Relaxed structures: amorphous SiO2/HfO2 with an oxide layer of 75% Sr and 25% P

Each slab has the added oxide between SiO2 below and HfO2 above. Learned potentials melted, quenched and relaxed it. DFT then relaxed only its middle, for up to 12 steps.

A slab (Hf24O107P2Si24Sr6), relaxed in r2SCAN:
163
Lattice="10.5 0 0 0 10.5 0 0 0 29" pbc="T T F"
O 3.003 5.303 5
O 2.218 7.992 5.034
O 0.328 6.162 5.233
O 0.389 10.054 5.27
Si 1.937 6.441 5.538
O 3.007 0.001 5.563
O 3.948 2.685 5.554
O 8.006 0.011 5.691
Si 4.059 4.326 5.846
O 5.602 4.932 5.78
O 9.13 8.247 5.759
Si 1.809 9.397 5.796
O 8.254 5.712 5.998
Si 9.542 6.713 6.111
Si 9.46 9.825 6.054
Si 3.913 1.186 6.273
O 5.473 0.71 6.429
Si 6.841 5.403 6.778
Si 6.946 0.243 6.935
O 2.064 6.485 7.164
O 3.537 4.511 7.327
O 1.465 8.93 7.359
O 9.767 10.467 7.544
O 6.519 6.773 7.601
O 10.076 6.903 7.638
O 3.166 1.264 7.718
O 7.048 4.171 7.833
O 6.835 9.361 7.805
O 7.665 1.368 7.886
Si 1.074 7.456 7.999
Si 9.141 1.09 8.56
Si 6.793 7.977 8.66
O 10.055 2.446 8.796
Si 3.4 4.289 8.916
O 2.123 3.337 9.092
Si 3.07 0.675 9.21
O 3.464 9.603 9.332
O 4.9 3.858 9.406
Si 6.52 4.024 9.37
O 1.382 7.536 9.524
O 8.093 8.114 9.595
O 1.568 0.927 9.746
O 5.493 8.005 9.672
Si 0.919 2.455 9.778
O 8.924 0.23 9.945
O 3.055 5.542 9.913
O 4.19 1.39 10.164
O 7.221 2.784 10.198
O 6.94 5.36 10.209
Si 4.326 8.786 10.431
Si 2.228 6.721 10.601
Si 8.59 9.294 10.673
O 10.037 8.596 11.122
O 0.635 2.938 11.237
O 3.298 7.779 11.23
O 1.017 6.339 11.634
O 4.79 9.823 11.638
Si 4.535 0.982 11.697
Si 7.253 2.561 11.812
Si 7.308 5.635 11.78
O 8.903 6.167 11.832
O 7.649 9.413 11.93
Si 10.134 7.242 11.966
O 5.858 1.819 12.214
O 7.431 4.082 12.426
O 8.515 1.81 12.523
O 6.305 6.493 12.605
O 3.329 1.27 12.681
Sr 10.137 4.135 12.835
Sr 1.905 9.87 13.308
O 10.413 7.62 13.504
Sr 6.265 8.542 13.635
Si 9.094 1.127 13.909
Sr 3.422 3.386 13.857
O 10.025 10.354 13.921
O 1.579 4.813 14.171
O 2.801 7.601 14.375
O 10.109 2.327 14.508
Hf 1.107 6.609 14.718
O 7.809 0.982 14.944
O 9.623 5.757 15.315
O 3.405 10.179 15.298
O 4.957 2.45 15.502
O 2.092 2.234 15.703
Si 0.5 2.36 15.903
O 8.013 3.954 16.014
O 5.139 7.808 16.082
Sr 9.59 9.254 16.146
Hf 6.821 2.21 16.166
O 7.562 7.924 16.171
O 1.083 7.93 16.27
Hf 3.104 8.328 16.275
P 9.28 4.752 16.387
O 0.042 3.815 16.529
Hf 3.673 1.143 16.659
O 10.452 1.245 16.922
P 6.344 7.682 17.035
O 5.608 1.24 17.578
O 3.178 9.808 17.727
O 9.192 5.397 17.781
O 6.315 6.304 17.769
O 3.073 6.869 17.759
O 7.912 2.009 17.866
O 6.236 8.748 18.157
O 2.806 1.642 18.477
O 9.517 9.91 18.463
Hf 9.613 1.44 18.79
O 5.151 3.629 19.13
O 0.007 3.191 19.284
Hf 6.393 2.067 19.377
Hf 6.224 5.272 19.51
Hf 2.761 10.403 19.533
Hf 2.737 7.178 19.604
Sr 2.614 3.682 19.651
O 7.664 3.76 19.719
Hf 9.539 4.838 19.704
O 1.369 8.666 19.669
O 4.082 8.701 19.991
O 0.966 5.847 20.141
Hf 6.07 9.234 20.095
O 0.722 0.557 20.204
O 4.823 0.641 20.177
O 7.939 0.949 20.213
O 4.401 5.978 20.229
Hf 9.915 9.172 20.176
O 7.98 6.121 20.26
O 7.958 8.828 20.387
O 2.697 7.536 21.839
O 6.201 7.54 21.838
O 9.704 7.536 21.837
O 2.697 2.288 21.856
O 6.194 2.289 21.852
O 9.695 2.29 21.853
O 2.701 5.007 22.039
O 6.199 5.01 22.031
O 9.699 5.009 22.037
O 2.699 10.261 22.043
O 6.198 10.263 22.047
O 9.7 10.263 22.041
Hf 0.949 0.877 22.335
Hf 4.448 0.878 22.339
Hf 7.95 0.878 22.336
Hf 0.951 6.124 22.319
Hf 4.449 6.125 22.318
Hf 7.95 6.127 22.317
Hf 2.7 3.542 23.437
Hf 6.198 3.545 23.432
Hf 9.697 3.543 23.435
Hf 2.699 8.785 23.427
Hf 6.2 8.787 23.428
Hf 9.701 8.786 23.424
O 0.945 2.243 23.809
O 4.45 2.247 23.813
O 7.947 2.248 23.808
O 0.949 7.488 23.795
O 4.452 7.493 23.79
O 7.952 7.494 23.79
O 0.949 4.686 23.853
O 4.45 4.691 23.853
O 7.946 4.692 23.851
O 0.949 9.93 23.857
O 4.446 9.934 23.862
O 7.952 9.934 23.857

A slab (Hf24O107P2Si24Sr6), relaxed in r2SCAN:
163
Lattice="10.5 0 0 0 10.5 0 0 0 29" pbc="T T F"
O 2.867 2.865 5.132
O 5.545 3.432 5.098
O 0.218 3.483 5.093
O 0.972 0.906 5.23
O 7.656 1.917 5.167
O 0.403 8.743 5.287
O 8.999 10.304 5.287
O 10.279 6.094 5.404
O 8.203 4.44 5.503
Si 1.363 2.436 5.62
Si 7.058 3.302 5.715
O 2.228 7.192 5.816
Si 0.024 10.211 5.808
Si 9.795 4.607 5.854
Si 7.805 0.562 6.032
Si 4.264 2.882 5.978
Si 0.621 7.326 6.027
O 6.435 10.212 6.028
O 4.045 9.175 6.277
O 4.459 1.349 6.506
Si 3.308 7.849 6.825
Si 5.028 10.358 6.81
O 4.31 6.599 7.115
O 1.403 2.57 7.242
O 4.238 3.925 7.235
O 6.815 3.069 7.286
O 0.079 10.281 7.446
O 10.083 4.404 7.465
O 8.265 0.832 7.577
O 2.075 5.135 7.647
O 0.199 7.421 7.612
Si 3.682 5.298 7.869
Si 1.043 3.939 8.042
O 2.537 8.238 8.214
O 5.268 10.115 8.389
Si 9.358 0.05 8.498
Si 6.885 3.426 8.848
Si 1.125 7.811 8.865
O 8.731 9.119 8.948
O 6.688 5.039 9.039
O 8.387 3.063 9.396
O 3.927 5.671 9.435
O 5.649 2.654 9.591
O 1.157 3.582 9.605
O 1.197 6.429 9.713
O 9.709 0.883 9.813
O 0.763 8.876 10.05
Si 5.256 9.748 9.951
O 4.414 8.377 10.091
O 7.975 6.973 10.302
Si 8.105 8.593 10.349
Si 6.959 5.724 10.491
Si 4.287 6.834 10.522
Si 9.143 2.209 10.551
O 6.72 9.393 10.562
O 4.648 0.513 10.769
Si 4.673 2.156 10.827
O 3.138 2.683 10.866
Si 1.569 3.243 11.225
Si 1.598 6.307 11.239
O 5.65 6.356 11.203
O 7.395 4.511 11.435
O 10.468 2.643 11.452
O 3.08 6.846 11.6
Si 0.253 8.784 11.617
O 9.127 8.93 11.565
O 7.974 1.937 11.655
O 1.528 4.816 11.793
O 5.483 2.683 12.158
O 0.607 7.224 12.153
Si 7.049 3.16 12.311
O 0.907 9.746 12.668
O 1.953 2.662 13.043
Sr 0.035 1.168 13.531
O 7.582 3.556 13.683
Sr 1.507 4.987 14.321
Sr 1.823 8.701 14.672
O 3.752 4.946 14.816
O 7.649 8.239 14.885
Sr 3.185 2.094 15.042
Sr 8.577 5.935 15.215
O 8.845 10.433 15.26
O 1.363 0.285 15.505
O 0.423 6.878 15.459
Sr 8.146 2.216 15.551
O 10.359 3.562 15.563
O 5.756 6.394 15.552
P 7.648 9.547 15.607
O 6.399 10.489 15.597
O 5.807 3.799 15.7
P 4.962 5.1 15.681
O 4.518 5.215 17.241
O 2.149 8.593 17.244
O 7.529 9.131 17.198
O 4.628 1.801 17.314
O 1.955 2.129 17.322
O 9.73 5.435 17.341
Hf 0.697 0.157 17.416
O 9.866 1.706 17.375
O 1.803 5.239 17.371
O 10.12 8.905 17.431
Hf 0.414 3.615 17.473
O 7.098 5.284 17.526
Hf 0.587 7.056 17.512
O 4.902 8.805 17.464
O 7.12 1.889 17.658
Hf 5.812 7.029 17.732
Hf 5.836 0.133 17.776
Hf 5.854 3.51 17.893
Hf 3.171 1.856 18.908
Hf 3.27 8.779 18.878
Hf 8.615 1.775 19.043
Hf 3.031 5.27 18.962
Hf 8.51 5.376 18.975
Hf 8.7 8.895 18.973
O 9.585 3.593 19.063
O 4.363 6.932 19.072
O 1.87 0.089 19.161
O 4.347 0.092 19.159
O 4.341 3.598 19.188
O 9.658 7.108 19.156
O 9.715 0.106 19.291
O 7.101 7.229 19.272
O 7.11 0.017 19.389
O 1.818 3.59 19.439
O 1.859 7.052 19.364
O 7.091 3.645 19.485
O 2.98 1.848 21.068
O 8.229 1.847 21.066
O 2.982 5.349 21.069
O 8.232 5.349 21.068
O 2.981 8.848 21.068
O 8.232 8.847 21.069
O 0.453 1.845 21.262
O 5.703 1.846 21.262
O 0.454 5.345 21.264
O 5.702 5.344 21.263
O 0.453 8.845 21.264
O 5.703 8.843 21.264
Hf 1.567 0.095 21.55
Hf 6.816 0.095 21.551
Hf 1.568 3.594 21.552
Hf 6.817 3.594 21.551
Hf 1.567 7.096 21.552
Hf 6.818 7.095 21.553
Hf 4.231 1.843 22.652
Hf 9.48 1.843 22.652
Hf 4.231 5.343 22.654
Hf 9.482 5.343 22.653
Hf 4.231 8.842 22.653
Hf 9.481 8.843 22.652
O 2.935 0.097 23.025
O 8.184 0.098 23.024
O 2.935 3.597 23.026
O 8.185 3.597 23.023
O 2.934 7.099 23.028
O 8.184 7.098 23.027
O 0.127 0.093 23.074
O 5.376 0.093 23.074
O 0.127 3.593 23.076
O 5.377 3.593 23.077
O 0.126 7.093 23.075
O 5.376 7.091 23.076

A slab (Hf24O107P2Si24Sr6), relaxed in r2SCAN:
163
Lattice="10.5 0 0 0 10.5 0 0 0 29" pbc="T T F"
O 1.528 5.65 5.07
O 10.086 7.745 5.169
O 4.692 8.739 5.21
O 2.846 0.21 5.318
O 0.362 1.265 5.345
O 2.357 2.89 5.271
O 7.409 8.107 5.258
O 3.949 4.829 5.695
O 2.122 8.178 5.689
O 8.904 10.155 5.739
Si 1.901 1.433 5.833
Si 2.369 4.428 5.825
Si 0.961 7.053 5.751
Si 8.849 8.543 5.89
Si 3.306 9.261 5.917
O 8.444 2.309 5.97
O 6.804 4.389 5.983
Si 5.981 8.136 6.021
Si 9.491 1.085 6.19
Si 5.364 5.053 6.464
O 5.612 6.641 6.504
Si 8.04 3.655 6.794
O 9.398 4.539 7.046
O 1.598 4.3 7.28
O 0.579 6.617 7.268
O 6.166 9.104 7.329
O 1.927 1.31 7.466
O 8.875 8.168 7.464
O 3.611 9.394 7.516
O 9.86 1.13 7.778
Si 0.256 5.11 7.784
O 5.057 4.369 7.895
O 7.438 3.297 8.271
Si 4.966 9.235 8.408
Si 0.757 1.27 8.582
Si 6.117 3.884 9.053
Si 9.14 8.028 9.055
O 5.051 0.026 9.364
O 0.42 5.079 9.382
O 4.989 7.909 9.351
O 0.425 2.605 9.463
O 8.635 6.555 9.46
O 0.187 8.22 9.526
O 1.179 0.27 9.774
O 8.291 9.19 9.796
O 6.549 5.15 9.938
O 5.251 2.903 9.985
Si 10.377 3.843 10.326
O 2.726 8.111 10.384
O 8.834 4.114 10.531
Sr 2.737 5.404 10.515
Si 7.989 5.552 10.583
Si 1.155 8.023 10.838
Si 4.313 7.906 10.858
Si 5.355 0.098 10.963
O 6.913 0.479 11.105
Si 8.212 10.05 11.161
Si 0.596 0.256 11.298
O 9.507 0.535 11.299
Si 4.724 2.78 11.549
O 3.089 3.201 11.468
O 0.937 6.653 11.575
O 4.93 9.187 11.633
O 0.672 3.829 11.741
O 4.433 6.573 11.688
O 4.513 1.187 11.761
O 0.875 9.278 11.875
O 7.971 6.106 12.045
O 1.297 1.323 12.308
Si 1.81 2.864 12.407
O 8.103 9.033 12.405
O 5.477 3.621 12.592
Sr 9.853 6.751 13.527
Sr 6.148 5.596 13.567
O 2.131 3.181 13.948
Si 7.593 9.204 13.964
O 7.414 0.331 14.123
O 1.183 5.478 14.426
O 6.309 8.309 14.417
O 8.768 8.577 14.87
P 1.433 4.157 15.091
O 8.274 5.903 15.12
Sr 0.451 0.824 15.285
O 7.41 2.483 15.501
O 0.209 3.331 15.469
P 7.38 0.997 15.599
Sr 3.852 8.12 15.659
O 5.638 6.267 16.05
O 2.151 9.861 16.009
Hf 7.403 7.341 16.082
O 6.121 0.34 16.208
O 8.727 0.467 16.196
O 2.421 4.261 16.241
Sr 8.827 4.278 16.834
O 7.539 8.826 17.643
O 0.437 0.989 17.81
O 3.743 6.515 17.831
O 0.267 8.926 17.843
O 4.068 9.076 17.791
O 0.543 6.069 17.886
O 7.477 6.283 17.852
O 3.811 1.053 17.952
Hf 5.586 5.329 17.952
Hf 2.12 10.101 17.962
Hf 2.258 5.138 18.211
Hf 9.151 10.146 18.205
Hf 5.6 10.447 18.232
O 7.434 0.88 18.317
O 6.722 3.709 18.27
O 4.139 4.033 18.543
O 9.301 3.312 19.012
O 1.839 3.454 19.229
Hf 0.321 7.471 19.361
Hf 0.345 2.167 19.479
Hf 3.679 2.319 19.454
Hf 7.553 2.421 19.486
Hf 7.508 7.589 19.463
Hf 3.943 7.774 19.453
O 2.153 8.711 19.486
O 5.748 8.91 19.633
O 9.104 8.803 19.711
O 5.63 6.288 19.791
O 2.114 0.976 19.93
O 5.535 1.34 19.878
O 9.237 0.92 19.967
O 2.192 6.236 19.95
O 9.133 6.334 19.984
O 0.384 2.208 21.581
O 3.885 2.207 21.583
O 7.387 2.209 21.582
O 0.387 7.456 21.58
O 3.886 7.457 21.578
O 7.385 7.459 21.58
O 0.39 4.931 21.776
O 3.888 4.93 21.777
O 7.388 4.932 21.776
O 0.392 10.182 21.778
O 3.888 10.18 21.778
O 7.388 10.182 21.777
Hf 2.14 0.795 22.068
Hf 5.638 0.796 22.067
Hf 9.14 0.795 22.065
Hf 2.139 6.045 22.064
Hf 5.638 6.046 22.064
Hf 9.139 6.045 22.063
Hf 0.388 3.459 23.165
Hf 3.888 3.46 23.167
Hf 7.388 3.46 23.165
Hf 0.389 8.709 23.164
Hf 3.888 8.708 23.165
Hf 7.387 8.71 23.164
O 2.136 2.167 23.537
O 5.638 2.167 23.537
O 9.138 2.163 23.537
O 2.14 7.416 23.534
O 5.636 7.416 23.535
O 9.137 7.413 23.535
O 2.139 4.608 23.594
O 5.639 4.607 23.591
O 9.138 4.605 23.588
O 2.139 9.857 23.596
O 5.638 9.857 23.593
O 9.139 9.854 23.588

A slab (Hf24O107P2Si24Sr6), relaxed in r2SCAN:
163
Lattice="10.5 0 0 0 10.5 0 0 0 29" pbc="T T F"
O 2.196 9.582 5.09
O 3.457 1.497 5.23
O 4.907 9.695 5.249
O 2.229 6.995 5.375
O 3.56 4.339 5.473
O 10.252 8.343 5.606
Si 3.481 10.419 5.661
Si 1.383 8.343 5.809
O 7.583 8.795 5.861
Si 2.72 5.62 6.139
Si 3.714 2.834 6.16
Si 6.082 9.27 6.325
O 9.355 0.16 6.446
O 10.402 2.577 6.37
O 1.267 4.969 6.46
Si 9.071 9.065 6.517
O 5.261 2.635 6.68
O 6.335 0.138 7.141
Si 0.986 3.529 7.134
Si 9.438 1.567 7.226
O 5.471 8.047 7.189
O 2.467 2.821 7.256
O 3.37 10.364 7.301
O 7.912 2.169 7.379
O 3.667 6.087 7.386
O 1.453 8.596 7.415
Si 6.341 1.71 7.496
O 9.073 8.654 8.105
Si 4.519 7.212 8.198
Si 2.511 9.425 8.319
O 0.241 3.894 8.507
O 10.253 1.353 8.62
O 9.43 6.233 8.846
O 3.45 8.221 8.909
O 6.003 1.973 9.036
O 5.38 6.497 9.344
Si 9.162 7.739 9.427
O 1.637 10.153 9.42
Si 10.486 5.152 9.482
O 1.433 5.889 9.718
Si 0.564 0.751 9.886
O 4.225 0.381 10.289
Si 5.615 1.087 10.31
O 7.823 8.001 10.333
O 1.428 1.933 10.526
O 10.324 8.05 10.501
O 6.809 10.451 10.523
O 10 4.581 10.938
Si 5.098 6.718 10.908
O 2.789 4.071 11.014
O 10.201 0.047 11.101
Si 2.284 5.614 11.058
Si 6.964 9.027 11.246
O 3.52 6.623 11.269
O 5.534 8.205 11.401
O 5.766 2.166 11.57
O 5.888 5.477 11.605
Si 2.134 2.747 11.694
Si 0.123 9.06 11.752
O 1.622 8.921 12.207
Sr 3.702 9.817 12.281
O 1.301 5.782 12.367
O 3.251 1.876 12.52
Si 0.099 4.626 12.492
O 0.967 3.219 12.721
O 7.365 9.364 12.782
Si 4.8 2.355 12.881
O 4.49 3.964 13.073
P 5.553 5.103 13.106
O 9.763 8.689 13.109
Sr 8.141 2.591 13.335
O 9.554 4.708 13.63
O 6.792 4.506 13.713
O 5.015 6.314 13.784
Si 8.437 9.032 14.017
O 5.527 1.605 14.058
Sr 2.023 7.491 14.197
O 3.356 9.652 14.733
O 8.688 10.483 14.801
O 7.813 8.029 15.063
O 2.326 5.444 15.447
O 9.027 2.448 15.48
O 0.637 0.855 15.689
Sr 6.738 5.925 15.701
Sr 5.674 10.42 15.786
Si 9.514 0.969 15.878
Sr 0.819 3.5 16.243
O 4.24 7.126 16.16
O 1.164 8.427 16.221
Hf 2.253 10.201 16.197
P 3.483 5.775 16.384
O 4.488 4.645 16.468
O 3.568 1.108 16.867
O 9.129 0.88 17.461
O 6.271 1.314 17.762
O 2.806 6.211 17.762
O 9.61 6.547 17.837
O 6.37 3.821 17.932
O 9.558 3.783 17.925
O 6.17 9.085 17.921
Hf 4.482 2.624 18.018
O 2.662 3.508 18.008
O 6.322 6.601 17.971
O 2.868 9.104 17.96
Hf 0.781 7.788 18.115
O 9.65 9 18.084
Hf 7.97 2.558 18.256
Hf 4.544 7.731 18.334
Hf 7.999 7.744 18.449
O 1.045 0.885 19.024
Hf 6.209 -0.001 19.428
Hf 9.777 5.071 19.45
Hf 9.788 10.492 19.402
O 4.363 1.103 19.473
Hf 2.606 4.875 19.486
Hf 6.234 5.142 19.506
O 1.025 6.253 19.458
Hf 2.698 10.425 19.534
O 8.018 1.101 19.701
O 4.458 6.283 19.674
O 8.011 6.296 19.814
O 4.523 3.753 19.858
O 0.986 8.989 19.894
O 4.516 9.051 19.936
O 7.874 9.07 19.942
O 0.919 3.834 20.036
O 7.947 3.764 19.957
O 2.712 4.94 21.604
O 6.215 4.942 21.602
O 9.713 4.941 21.602
O 2.709 10.188 21.584
O 6.212 10.189 21.586
O 9.713 10.189 21.584
O 2.717 2.415 21.793
O 6.216 2.418 21.794
O 9.714 2.418 21.793
O 2.714 7.663 21.787
O 6.214 7.663 21.786
O 9.713 7.663 21.785
Hf 0.966 3.532 22.089
Hf 4.465 3.532 22.089
Hf 7.965 3.533 22.088
Hf 0.964 8.78 22.069
Hf 4.464 8.78 22.069
Hf 7.964 8.779 22.069
Hf 2.715 0.941 23.172
Hf 6.216 0.943 23.173
Hf 9.715 0.943 23.172
Hf 2.713 6.2 23.183
Hf 6.213 6.2 23.183
Hf 9.714 6.199 23.182
O 0.965 10.155 23.537
O 4.463 10.154 23.536
O 7.967 10.152 23.537
O 0.965 2.093 23.608
O 4.467 2.092 23.611
O 7.965 2.092 23.61
O 0.962 4.907 23.557
O 4.464 4.908 23.557
O 7.962 4.907 23.558
O 0.963 7.349 23.602
O 4.464 7.35 23.604
O 7.963 7.349 23.604

A slab (Hf24O107P2Si24Sr6), relaxed in r2SCAN:
163
Lattice="10.5 0 0 0 10.5 0 0 0 29" pbc="T T F"
O 2.8 1.732 5.058
O 3.78 4.45 5.152
O 2.109 9.531 5.291
O 5.702 6.305 5.406
O 2.849 6.98 5.483
Si 3.501 2.99 5.841
Si 4.111 5.93 5.802
O 8.087 7.658 5.877
Si 2.239 0.499 5.989
Si 1.842 8.138 6.132
O 0.204 7.961 6.189
O 4.866 2.257 6.331
O 8.111 5.045 6.279
Si 7.133 6.383 6.279
O 0.777 1.049 6.416
O 9.102 10.183 6.394
Si 9.228 8.556 6.646
O 8.94 2.442 6.704
Si 9.775 1.052 7.003
O 2.535 3.349 7.105
O 3.264 0.193 7.27
Si 8.142 3.76 7.304
O 4.159 5.885 7.426
O 6.579 3.515 7.582
O 2.259 8.384 7.701
Si 5.511 2.351 7.805
O 6.653 6.576 7.821
O 4.837 8.443 7.835
O 8.918 8.432 8.237
Si 3.508 9.333 8.164
Si 5.133 6.892 8.269
O 6.283 1.079 8.451
O 9.939 0.973 8.623
Si 2.794 3.078 8.674
O 8.663 4.085 8.815
O 4.367 2.756 8.874
O 1.934 1.783 9.184
O 2.396 4.466 9.375
Si 0.389 1.767 9.702
O 3.449 9.611 9.742
Si 8.543 8.686 9.797
O 5.102 6.752 9.866
O 7.729 10.073 9.893
Si 6.756 0.836 9.986
O 0.18 3.335 10.058
Si 7.987 3.8 10.32
O 7.419 2.256 10.419
O 6.791 4.892 10.447
O 7.663 7.451 10.37
Si 1.339 4.375 10.6
Si 6.452 6.432 10.752
O 9.831 8.952 10.808
O 5.504 0.353 10.935
O 0.067 1.004 11.063
O 0.889 5.748 11.188
Si 4.16 9.987 11.153
O 2.252 3.478 11.673
O 8.797 4.031 11.709
O 4.266 8.547 11.941
Si 9.849 10.281 11.854
O 3.058 0.345 11.957
Sr 1.642 7.684 12.06
O 6.03 6.649 12.297
O 8.549 0.028 12.665
O 0.637 9.946 12.856
Si 5.035 7.631 13.117
Si 2.084 0.178 13.249
Si 1.825 3.318 13.185
Si 9.207 4.148 13.268
O 0.29 3.704 13.421
O 1.909 1.762 13.737
O 9.175 5.754 13.674
O 3.733 6.621 13.657
O 2.624 4.371 14.149
O 5.667 8.556 14.212
O 2.576 9.498 14.189
O 8.502 3.231 14.356
P 3.534 5.496 14.81
Sr 7.702 10.049 14.834
O 9.052 7.903 14.931
P 8.699 6.415 15.062
O 4.811 4.863 15.18
O 7.268 6.053 15.324
Sr 0.23 2.465 15.712
Sr 6.745 3.579 15.877
O 2.707 6.146 15.915
Sr 0.591 9.079 15.881
Sr 4.249 9.584 15.878
O 5.946 0.861 16.214
O 9.624 5.791 16.151
O 9.594 0.481 16.25
O 2.333 0.625 16.351
O 7.85 2.071 17.932
O 0.779 7.313 17.87
O 4.413 7.521 17.861
O 0.624 2.033 18.038
O 0.844 4.773 18.027
O 7.638 4.756 18.005
O 4.309 4.909 18.048
O 7.767 7.258 18.047
O 7.759 9.948 18.045
Hf 6.2 0.755 18.149
Hf 2.517 6.115 18.168
Hf 9.526 6.077 18.226
O 0.693 9.937 18.168
O 4.256 10.352 18.209
Hf 2.291 0.739 18.252
Hf 9.45 0.761 18.287
Hf 6.029 6.223 18.403
O 5.789 2.422 19.288
O 2.708 2.422 19.355
Hf 7.764 3.432 19.515
Hf 0.736 3.45 19.535
Hf 4.247 3.675 19.628
Hf 0.786 8.577 19.621
Hf 7.8 8.652 19.605
Hf 4.291 8.793 19.563
O 2.585 7.528 19.651
O 9.475 2.316 19.823
O 9.56 7.493 19.767
O 9.499 4.819 19.917
O 5.994 7.558 19.88
O 2.495 4.902 20.004
O 6.031 4.893 20.05
O 2.481 10.03 20.048
O 9.461 10.039 20.036
O 6.065 10.079 20.018
O 0.759 3.686 21.694
O 4.26 3.685 21.691
O 7.76 3.684 21.692
O 0.758 8.935 21.69
O 4.26 8.933 21.691
O 7.759 8.934 21.692
O 0.76 0.962 21.888
O 4.26 0.961 21.887
O 7.76 0.962 21.889
O 0.761 6.213 21.885
O 4.26 6.212 21.889
O 7.761 6.211 21.888
Hf 2.509 5.099 22.176
Hf 6.01 5.099 22.176
Hf 9.511 5.098 22.176
Hf 2.509 10.349 22.173
Hf 6.01 10.348 22.175
Hf 9.509 10.35 22.175
Hf 0.76 2.435 23.276
Hf 4.26 2.435 23.274
Hf 7.76 2.436 23.276
Hf 0.76 7.684 23.274
Hf 4.26 7.685 23.276
Hf 7.761 7.684 23.275
O 2.513 3.729 23.648
O 6.006 3.729 23.649
O 2.508 8.979 23.646
O 6.009 8.979 23.649
O 9.509 8.979 23.648
O 2.509 1.288 23.699
O 6.01 1.289 23.7
O 9.51 1.29 23.701
O 9.507 3.731 23.65
O 2.509 6.538 23.701
O 6.011 6.539 23.7
O 9.512 6.538 23.701

A slab (Hf24O107P2Si24Sr6), relaxed in r2SCAN:
163
Lattice="10.5 0 0 0 10.5 0 0 0 30" pbc="T T F"
O 2.996 5.014 5.468
O 5.246 6.572 5.809
O 5.366 3.873 5.869
Si 4.455 5.193 6.171
O 0.257 4.085 6.432
O 7.318 8.254 6.403
Si 1.819 4.564 6.535
O 7.016 1.911 6.608
O 10.146 8.079 6.757
Si 5.887 7.631 6.893
O 3.101 0.407 6.989
Si 5.922 2.995 7.129
O 2.465 3.141 7.057
O 4.772 8.794 7.146
O 1.563 6.036 7.199
Si 8.675 8.676 7.241
O 8.685 10.321 7.29
Si 8.118 1.306 7.641
Si 0.922 7.451 7.638
O 2.119 8.527 7.575
Si 3.167 1.871 7.737
Si 3.418 9.474 7.722
O 9.255 2.443 7.753
O 4.248 5.209 7.829
O 4.739 2.2 7.885
Si 10.026 3.853 7.886
O 6.521 4.073 8.22
O 9.201 5.213 8.286
O 6.17 6.789 8.267
Si 5.619 5.339 8.739
O 8.483 7.932 8.667
O 0.644 3.569 9.04
O 7.323 1.287 9.056
O 0.328 7.123 9.131
O 2.486 1.594 9.192
Si 9.276 6.598 9.185
O 3.622 9.763 9.325
Si 1.31 2.396 9.997
O 6.039 10.051 10.128
O 5.261 5.345 10.321
Si 7.323 0.454 10.39
O 8.742 10.173 10.537
O 0.139 1.442 10.561
O 8.636 6.198 10.594
Si 4.531 9.848 10.644
O 4.88 2.953 11.208
O 2.216 2.829 11.298
Si 10.02 0.194 11.411
O 3.887 0.56 11.57
Si 5.443 4.403 11.647
O 7.136 1.391 11.707
O 4.838 8.63 11.667
O 0.59 9.558 11.691
Si 3.606 2.145 11.801
O 7.018 4.545 12.001
Si 7.916 5.917 11.999
O 6.877 7.094 12.373
Si 6.053 8.435 12.752
O 9.349 0.67 12.857
O 2.457 8.075 12.91
O 7.15 9.636 12.881
O 4.58 4.709 13.05
Si 7.707 0.665 13.054
O 9.065 5.739 13.095
Si 1.161 8.937 13.139
O 3.632 2.291 13.447
O 10.35 8.041 13.685
O 1.459 10.202 14.104
Si 9.849 6.616 14.224
O 5.357 8.37 14.175
Si 4.096 3.632 14.289
O 7.293 1.324 14.421
O 0.648 3.165 14.388
Sr 3.583 6.734 14.413
O 0.717 5.7 14.543
Sr 3.868 10.356 14.466
O 2.747 4.372 14.969
P 1.129 4.317 15.18
Sr 10.475 1.082 15.257
O 5.2 3.377 15.366
O 8.852 6.712 15.477
O 1.925 7.755 15.84
Sr 7.105 4.815 16.037
Sr 6.976 8.433 16.131
O 5.663 0.007 16.391
O 8.629 2.862 16.409
O 5.296 6.586 16.395
Hf 7.325 1.295 16.476
O 8.704 10.388 16.464
O 0.748 4.357 16.649
O 3.011 9.912 16.763
P 2.169 8.659 16.999
Sr 10.048 6.704 17.623
O 0.818 8.963 17.718
O 0.428 1.356 18.048
O 5.93 1.809 18.113
O 2.943 7.882 18.115
O 5.943 4.772 18.217
O 8.641 4.887 18.211
Hf 4.731 10.465 18.237
O 3.373 1.645 18.308
Hf 9.643 3.114 18.275
Hf 4.744 6.578 18.269
O 5.568 8.536 18.297
O 8.456 8.51 18.311
O 8.409 1.399 18.425
O 3.35 4.96 18.366
Hf 9.63 10.211 18.567
Hf 4.594 3.312 18.782
O 0.822 3.458 19.46
Hf 1.865 1.433 19.639
O 0.867 6.688 19.613
Hf 7.353 5.036 19.817
Hf 7.123 8.425 19.822
Hf 7.092 1.567 19.945
Hf 2.022 5.064 19.885
O 6.05 6.655 19.853
Hf 1.913 8.424 19.92
O 6.002 10.373 19.864
O 0.692 10.148 19.979
O 3.235 10.143 19.981
O 8.606 3.2 20.204
O 3.24 3.216 20.337
O 5.975 3.259 20.254
O 8.468 6.72 20.348
O 8.518 10.219 20.307
O 3.315 6.782 20.353
O 7.387 1.485 21.944
O 7.388 4.962 21.945
O 2.15 8.473 21.95
O 7.401 8.473 21.94
O 2.136 1.485 21.955
O 2.138 4.963 21.953
O 4.665 1.475 22.149
O 4.666 4.969 22.149
O 4.676 8.473 22.138
O 9.928 8.472 22.141
O 9.917 1.475 22.15
O 9.918 4.968 22.151
Hf 3.549 3.222 22.441
Hf 8.801 3.221 22.434
Hf 3.561 6.721 22.432
Hf 8.814 6.72 22.427
Hf 3.561 10.223 22.433
Hf 8.813 10.222 22.425
Hf 0.891 1.473 23.541
Hf 6.144 1.474 23.533
Hf 0.893 4.968 23.54
Hf 6.144 4.968 23.533
Hf 0.899 8.47 23.534
Hf 6.151 8.471 23.526
O 2.187 3.224 23.922
O 7.438 3.223 23.913
O 2.195 6.721 23.904
O 7.446 6.72 23.896
O 2.195 10.224 23.906
O 7.446 10.225 23.895
O 4.996 3.223 23.962
O 10.243 3.221 23.964
O 5.006 6.726 23.954
O 10.254 6.725 23.958
O 5.007 10.22 23.956
O 10.253 10.218 23.957
